Relaxed structures from a DFT study of these cases:
- ZrCl4 adsorbed on bare W(110)
- the reaction ZrCl4 → ZrCl3* + Cl* on bare W(110)

They can include metastable forms and reference structures, such as a clean host or a free molecule. Learned potentials proposed many of the starting structures, and made any amorphous part.

A slab (Cl4W64Zr), relaxed in r2SCAN+rVV10 with the first 32 atoms held:
69
Lattice="10.9511 0 0 -3.6504 10.3248 0 0 0 25" pbc="T T F"
W 0.913 1.291 6
W 3.65 1.291 6
W 6.388 1.291 6
W 9.126 1.291 6
W 0 3.872 6
W 2.738 3.872 6
W 5.476 3.872 6
W 8.213 3.872 6
W -0.913 6.453 6
W 1.825 6.453 6
W 4.563 6.453 6
W 7.301 6.453 6
W -1.825 9.034 6
W 0.913 9.034 6
W 3.65 9.034 6
W 6.388 9.034 6
W 0 0 8.235
W 2.738 0 8.235
W 5.476 0 8.235
W 8.213 0 8.235
W -0.913 2.581 8.235
W 1.825 2.581 8.235
W 4.563 2.581 8.235
W 7.301 2.581 8.235
W -1.825 5.162 8.235
W 0.913 5.162 8.235
W 3.65 5.162 8.235
W 6.388 5.162 8.235
W -2.738 7.744 8.235
W 0 7.744 8.235
W 2.738 7.744 8.235
W 5.476 7.744 8.235
W 0.893 1.269 10.455
W 3.649 1.293 10.472
W 6.377 1.302 10.479
W 9.122 1.293 10.485
W -0.003 3.867 10.48
W 2.743 3.875 10.466
W 5.462 3.881 10.49
W 8.212 3.87 10.482
W -0.901 6.443 10.476
W 1.841 6.447 10.482
W 7.311 6.448 10.472
W 4.57 6.46 10.467
W -1.821 9.03 10.475
W 0.917 9.03 10.475
W 3.645 9.043 10.473
W 6.387 9.023 10.483
W 8.2 0.012 12.632
W 1.812 2.527 12.6
W 7.297 2.573 12.632
W -1.824 5.17 12.635
W 6.43 5.163 12.63
W 0.001 7.741 12.631
W -2.715 7.754 12.64
W 2.732 7.781 12.626
W 5.495 7.768 12.596
W -3.631 10.31 12.646
W -0.871 10.276 12.615
W 1.833 10.322 12.634
W 9.986 2.603 12.659
W 0.93 5.163 12.727
W 3.678 5.199 12.713
W 4.52 2.575 12.771
Cl 0.407 1.817 14.686
Zr 2.605 3.727 14.935
Cl 4.054 5.748 15.175
Cl 4.628 2.287 15.325
Cl 0.598 5.206 15.261

A slab (Cl4W64Zr), relaxed in r2SCAN+rVV10 with the first 32 atoms held:
69
Lattice="10.9511 0 0 -3.6504 10.3248 0 0 0 25" pbc="T T F"
W 0.913 1.291 6
W 3.65 1.291 6
W 6.388 1.291 6
W 9.126 1.291 6
W 0 3.872 6
W 2.738 3.872 6
W 5.476 3.872 6
W 8.213 3.872 6
W -0.913 6.453 6
W 1.825 6.453 6
W 4.563 6.453 6
W 7.301 6.453 6
W -1.825 9.034 6
W 0.913 9.034 6
W 3.65 9.034 6
W 6.388 9.034 6
W 0 0 8.235
W 2.738 0 8.235
W 5.476 0 8.235
W 8.213 0 8.235
W -0.913 2.581 8.235
W 1.825 2.581 8.235
W 4.563 2.581 8.235
W 7.301 2.581 8.235
W -1.825 5.162 8.235
W 0.913 5.162 8.235
W 3.65 5.162 8.235
W 6.388 5.162 8.235
W -2.738 7.744 8.235
W 0 7.744 8.235
W 2.738 7.744 8.235
W 5.476 7.744 8.235
W 0.907 1.299 10.486
W 3.66 1.288 10.484
W 6.383 1.294 10.459
W 9.128 1.302 10.476
W 0.01 3.868 10.482
W 2.754 3.86 10.488
W 5.481 3.864 10.484
W 8.227 3.887 10.461
W 1.832 6.445 10.482
W -0.917 6.455 10.488
W 4.553 6.455 10.486
W 7.291 6.46 10.468
W -1.835 9.041 10.468
W 0.903 9.016 10.461
W 3.64 9.028 10.476
W 6.38 9.04 10.466
W 2.692 0.01 12.623
W 1.825 2.587 12.64
W 7.317 2.627 12.638
W -1.832 5.19 12.605
W 0.924 5.154 12.635
W 3.645 5.161 12.64
W 6.364 5.202 12.623
W -0.029 7.741 12.605
W 5.484 7.742 12.632
W 8.194 7.757 12.638
W -3.646 10.317 12.632
W 1.787 10.295 12.637
W -0.883 2.576 12.678
W 2.753 7.718 12.678
W 4.571 10.319 12.662
W 4.605 2.552 12.815
Zr 6.539 1.182 14.906
Cl 8.51 3.027 14.87
Cl 1.807 9.03 14.866
Cl 4.946 10.051 15.171
Cl 4.534 2.601 15.392

A slab (Cl4W64Zr), relaxed in r2SCAN+rVV10 with the first 32 atoms held:
69
Lattice="10.9511 0 0 -3.6504 10.3248 0 0 0 25" pbc="T T F"
W 0.913 1.291 6
W 3.65 1.291 6
W 6.388 1.291 6
W 9.126 1.291 6
W 0 3.872 6
W 2.738 3.872 6
W 5.476 3.872 6
W 8.213 3.872 6
W -0.913 6.453 6
W 1.825 6.453 6
W 4.563 6.453 6
W 7.301 6.453 6
W -1.825 9.034 6
W 0.913 9.034 6
W 3.65 9.034 6
W 6.388 9.034 6
W 0 0 8.235
W 2.738 0 8.235
W 5.476 0 8.235
W 8.213 0 8.235
W -0.913 2.581 8.235
W 1.825 2.581 8.235
W 4.563 2.581 8.235
W 7.301 2.581 8.235
W -1.825 5.162 8.235
W 0.913 5.162 8.235
W 3.65 5.162 8.235
W 6.388 5.162 8.235
W -2.738 7.744 8.235
W 0 7.744 8.235
W 2.738 7.744 8.235
W 5.476 7.744 8.235
W 0.911 1.286 10.48
W 3.662 1.283 10.477
W 6.376 1.298 10.477
W 9.127 1.294 10.48
W -0.002 3.872 10.477
W 2.725 3.861 10.469
W 5.476 3.869 10.476
W 8.215 3.875 10.467
W -0.897 6.445 10.492
W 1.832 6.43 10.475
W 4.556 6.476 10.475
W 7.286 6.461 10.492
W -1.826 9.031 10.467
W 0.913 9.037 10.476
W 3.664 9.045 10.469
W 6.39 9.034 10.477
W 8.242 0.024 12.602
W 1.796 2.558 12.602
W 7.309 2.591 12.629
W 10.033 2.592 12.635
W 3.633 5.106 12.618
W 6.423 5.149 12.61
W 9.126 5.153 12.632
W -2.738 7.752 12.632
W -0.035 7.758 12.61
W 2.756 7.8 12.619
W -3.645 10.314 12.635
W -0.92 10.315 12.629
W 5.448 0.028 12.686
W 4.591 2.553 12.687
W 0.917 5.164 12.779
W 5.47 7.742 12.779
Cl 4.189 4.028 14.942
Zr 3.197 6.453 14.945
Cl 2.195 8.873 14.944
Cl 0.928 5.397 15.327
Cl 5.464 7.508 15.329

A slab (Cl4W64Zr), relaxed in r2SCAN+rVV10 with the first 32 atoms held:
69
Lattice="10.9511 0 0 -3.6504 10.3248 0 0 0 25" pbc="T T F"
W 0.913 1.291 6
W 3.65 1.291 6
W 6.388 1.291 6
W 9.126 1.291 6
W 0 3.872 6
W 2.738 3.872 6
W 5.476 3.872 6
W 8.213 3.872 6
W -0.913 6.453 6
W 1.825 6.453 6
W 4.563 6.453 6
W 7.301 6.453 6
W -1.825 9.034 6
W 0.913 9.034 6
W 3.65 9.034 6
W 6.388 9.034 6
W 0 0 8.235
W 2.738 0 8.235
W 5.476 0 8.235
W 8.213 0 8.235
W -0.913 2.581 8.235
W 1.825 2.581 8.235
W 4.563 2.581 8.235
W 7.301 2.581 8.235
W -1.825 5.162 8.235
W 0.913 5.162 8.235
W 3.65 5.162 8.235
W 6.388 5.162 8.235
W -2.738 7.744 8.235
W 0 7.744 8.235
W 2.738 7.744 8.235
W 5.476 7.744 8.235
W 3.614 1.256 10.438
W 5.512 3.906 10.438
W 0.913 1.283 10.49
W 6.402 1.293 10.466
W 9.114 1.303 10.492
W 0.012 3.859 10.492
W 2.724 3.869 10.465
W 8.214 3.879 10.49
W 1.835 6.444 10.475
W -0.909 6.45 10.479
W 4.561 6.453 10.481
W 7.309 6.46 10.487
W -1.833 9.027 10.487
W 0.915 9.034 10.482
W 3.641 9.043 10.475
W 6.384 9.037 10.479
W 4.563 2.582 12.443
W 0.01 0.011 12.641
W -0.913 2.581 12.633
W 0.932 5.167 12.633
W 9.116 5.151 12.641
W -2.738 7.743 12.637
W 0 7.711 12.618
W 2.737 7.744 12.628
W 5.476 7.776 12.618
W 4.544 10.32 12.634
W 2.728 0.005 12.675
W 3.649 5.2 12.69
W 6.398 5.157 12.674
W 1.826 10.287 12.689
W 1.842 2.603 12.784
W 7.284 2.559 12.785
Cl 4.23 -0.001 14.99
Zr 4.562 2.581 14.953
Cl 4.891 5.161 14.992
Cl 7.057 2.425 15.345
Cl 2.067 2.738 15.344

A slab (Cl4W64Zr), relaxed in r2SCAN+rVV10 with the first 32 atoms held:
69
Lattice="10.9511 0 0 -3.6504 10.3248 0 0 0 25" pbc="T T F"
W 0.913 1.291 6
W 3.65 1.291 6
W 6.388 1.291 6
W 9.126 1.291 6
W 0 3.872 6
W 2.738 3.872 6
W 5.476 3.872 6
W 8.213 3.872 6
W -0.913 6.453 6
W 1.825 6.453 6
W 4.563 6.453 6
W 7.301 6.453 6
W -1.825 9.034 6
W 0.913 9.034 6
W 3.65 9.034 6
W 6.388 9.034 6
W 0 0 8.235
W 2.738 0 8.235
W 5.476 0 8.235
W 8.213 0 8.235
W -0.913 2.581 8.235
W 1.825 2.581 8.235
W 4.563 2.581 8.235
W 7.301 2.581 8.235
W -1.825 5.162 8.235
W 0.913 5.162 8.235
W 3.65 5.162 8.235
W 6.388 5.162 8.235
W -2.738 7.744 8.235
W 0 7.744 8.235
W 2.738 7.744 8.235
W 5.476 7.744 8.235
W 0.906 1.295 10.46
W 3.653 1.302 10.476
W 6.384 1.298 10.486
W 9.135 1.288 10.484
W 0.005 3.864 10.484
W 2.752 3.888 10.46
W 5.485 3.867 10.482
W 8.229 3.86 10.488
W 7.308 6.444 10.482
W -0.923 6.456 10.486
W 1.815 6.46 10.468
W 4.559 6.456 10.488
W -1.836 9.028 10.476
W 0.905 9.04 10.466
W 3.64 9.041 10.468
W 6.379 9.016 10.461
W 8.168 0.009 12.623
W 1.84 2.628 12.634
W 7.3 2.587 12.641
W 0.886 5.202 12.623
W 3.641 5.189 12.607
W 6.4 5.154 12.635
W 9.12 5.162 12.641
W 0.009 7.743 12.632
W 5.447 7.739 12.603
W 2.718 7.756 12.637
W 1.829 10.317 12.633
W 7.264 10.295 12.639
W 4.594 2.575 12.677
W -2.724 7.721 12.678
W -0.903 10.321 12.661
W -0.87 2.552 12.816
Zr 1.074 1.188 14.904
Cl 3.058 3.045 14.852
Cl 7.288 9.054 14.877
Cl -0.516 10.063 15.171
Cl 10.018 2.607 15.393

A slab (Cl4W64Zr), relaxed in r2SCAN+rVV10 with the first 32 atoms held:
69
Lattice="10.9511 0 0 -3.6504 10.3248 0 0 0 25" pbc="T T F"
W 0.913 1.291 6
W 3.65 1.291 6
W 6.388 1.291 6
W 9.126 1.291 6
W 0 3.872 6
W 2.738 3.872 6
W 5.476 3.872 6
W 8.213 3.872 6
W -0.913 6.453 6
W 1.825 6.453 6
W 4.563 6.453 6
W 7.301 6.453 6
W -1.825 9.034 6
W 0.913 9.034 6
W 3.65 9.034 6
W 6.388 9.034 6
W 0 0 8.235
W 2.738 0 8.235
W 5.476 0 8.235
W 8.213 0 8.235
W -0.913 2.581 8.235
W 1.825 2.581 8.235
W 4.563 2.581 8.235
W 7.301 2.581 8.235
W -1.825 5.162 8.235
W 0.913 5.162 8.235
W 3.65 5.162 8.235
W 6.388 5.162 8.235
W -2.738 7.744 8.235
W 0 7.744 8.235
W 2.738 7.744 8.235
W 5.476 7.744 8.235
W 1.806 6.409 10.444
W 3.673 9.071 10.438
W 0.918 1.288 10.48
W 3.67 1.278 10.493
W 6.386 1.296 10.482
W 9.131 1.299 10.484
W -0.006 3.861 10.485
W 2.732 3.868 10.487
W 5.458 3.88 10.488
W 8.208 3.877 10.478
W 4.565 6.445 10.465
W -0.914 6.455 10.482
W 7.283 6.465 10.481
W -1.812 9.027 10.479
W 0.912 9.043 10.47
W 6.396 9.031 10.475
W 2.756 7.75 12.459
W 0.02 0.006 12.623
W 8.217 0.026 12.609
W -0.91 2.584 12.637
W 1.828 2.583 12.633
W 4.567 2.567 12.633
W 7.292 2.584 12.635
W 6.375 5.175 12.628
W 9.094 5.155 12.617
W 8.21 7.744 12.628
W -0.904 10.301 12.636
W 0.911 5.157 12.669
W -0.032 7.735 12.697
W 5.49 7.763 12.75
W 3.657 5.158 12.77
W 1.825 10.3 12.796
Cl 0.405 6.56 14.991
Zr 2.794 7.61 14.982
Cl 3.57 5.216 15.308
Cl 5.218 8.271 15.259
Cl 1.992 9.987 15.357

A slab (Cl4W64Zr), relaxed in r2SCAN+rVV10 with the first 32 atoms held:
69
Lattice="10.9511 0 0 -3.6504 10.3248 0 0 0 25" pbc="T T F"
W 0.913 1.291 6
W 3.65 1.291 6
W 6.388 1.291 6
W 9.126 1.291 6
W 0 3.872 6
W 2.738 3.872 6
W 5.476 3.872 6
W 8.213 3.872 6
W -0.913 6.453 6
W 1.825 6.453 6
W 4.563 6.453 6
W 7.301 6.453 6
W -1.825 9.034 6
W 0.913 9.034 6
W 3.65 9.034 6
W 6.388 9.034 6
W 0 0 8.235
W 2.738 0 8.235
W 5.476 0 8.235
W 8.213 0 8.235
W -0.913 2.581 8.235
W 1.825 2.581 8.235
W 4.563 2.581 8.235
W 7.301 2.581 8.235
W -1.825 5.162 8.235
W 0.913 5.162 8.235
W 3.65 5.162 8.235
W 6.388 5.162 8.235
W -2.738 7.744 8.235
W 0 7.744 8.235
W 2.738 7.744 8.235
W 5.476 7.744 8.235
W 0.903 1.294 10.466
W 3.644 1.272 10.458
W 6.379 1.29 10.487
W 9.114 1.293 10.47
W 0.003 3.872 10.473
W 2.746 3.865 10.478
W 5.476 3.871 10.464
W 8.213 3.877 10.471
W 1.84 6.447 10.481
W -0.909 6.454 10.478
W 4.568 6.451 10.491
W 7.311 6.475 10.466
W -1.817 9.038 10.48
W 0.921 9.026 10.48
W 3.645 9.037 10.485
W 6.388 9.034 10.484
W 8.225 0.009 12.627
W 10.937 0.017 12.63
W 4.518 2.548 12.636
W -0.898 2.576 12.632
W 1.784 2.581 12.621
W -1.764 5.138 12.619
W 0.918 5.164 12.634
W 6.426 5.17 12.64
W -0.008 7.724 12.639
W 2.731 7.741 12.637
W -0.946 10.31 12.593
W 7.327 2.633 12.723
W -2.722 7.722 12.657
W 5.423 7.785 12.662
W 1.853 10.304 12.688
W 3.654 5.127 12.77
Cl 6.699 6.85 14.607
Cl 4.594 1.232 14.862
Zr 5.505 3.747 14.9
Cl 7.66 2.52 15.282
Cl 3.601 5.284 15.353
